Relaxed surfaces of K3Mg2F7 (I4/mmm)

Miller indices refer to the conventional cell with roughly a = 4.0 Å, c = 21.1 Å. A slab's termination, or an adsorbate's site, needn't be the most stable one. Unless it was free, the lattice is the bulk crystal's, which may come from another functional.

A (001) slab (7 F, 3 K and 2 Mg atoms), relaxed in r2SCAN:
12
Lattice="3.9703 0 0 0 3.9703 0 0 0 23.5417" pbc="T T F"
F 0 0 7.791
K 1.985 1.985 7.862
Mg 0 0 9.766
F 1.985 0 9.785
F 0 1.985 9.785
F 0 0 11.771
K 1.985 1.985 11.771
Mg 0 0 13.776
F 1.985 0 13.757
F 0 1.985 13.757
K 1.985 1.985 15.68
F 0 0 15.751

A (110) slab (28 F, 12 K and 8 Mg atoms), relaxed in r2SCAN:
48
Lattice="5.6149 0 0 -2.8075 10.534 0 0 0 26.7898" pbc="T T F"
F 1.57 2.044 8.016
F 1.237 8.49 8.016
K 2.807 0 8.96
F 0 0 9.128
K 2.798 3.982 9.131
K 0.01 6.552 9.131
Mg 0.173 1.986 9.274
F -0.102 3.925 9.266
F 2.909 6.609 9.266
Mg 2.634 8.548 9.274
F 4.133 1.912 10.396
F -1.326 8.622 10.396
F 1.343 1.976 10.78
F 1.464 8.558 10.78
K 0 0 12.011
F 2.807 0 12.024
Mg 2.868 1.989 11.984
K 0.024 3.943 12.006
F 2.863 3.978 11.96
F -0.055 6.555 11.96
K 2.783 6.591 12.006
Mg -0.06 8.545 11.984
F 4.355 2.003 13.281
F -1.548 8.531 13.281
F 1.548 2.003 13.509
F 1.26 8.531 13.509
F 0 0 14.766
K 2.807 0 14.779
Mg 0.06 1.989 14.806
K 2.832 3.943 14.784
F 0.055 3.978 14.83
K -0.024 6.591 14.784
F 2.752 6.555 14.83
Mg 2.747 8.545 14.806
F 4.151 1.976 16.01
F -1.343 8.558 16.01
F 1.326 1.912 16.394
F 1.482 8.622 16.394
Mg 2.981 1.986 17.516
F 2.706 3.925 17.524
F 0.102 6.609 17.524
Mg -0.173 8.548 17.516
F 2.807 0 17.662
K -0.01 3.982 17.659
K 2.817 6.552 17.659
K 0 0 17.829
F 4.378 2.044 18.774
F -1.57 8.49 18.774
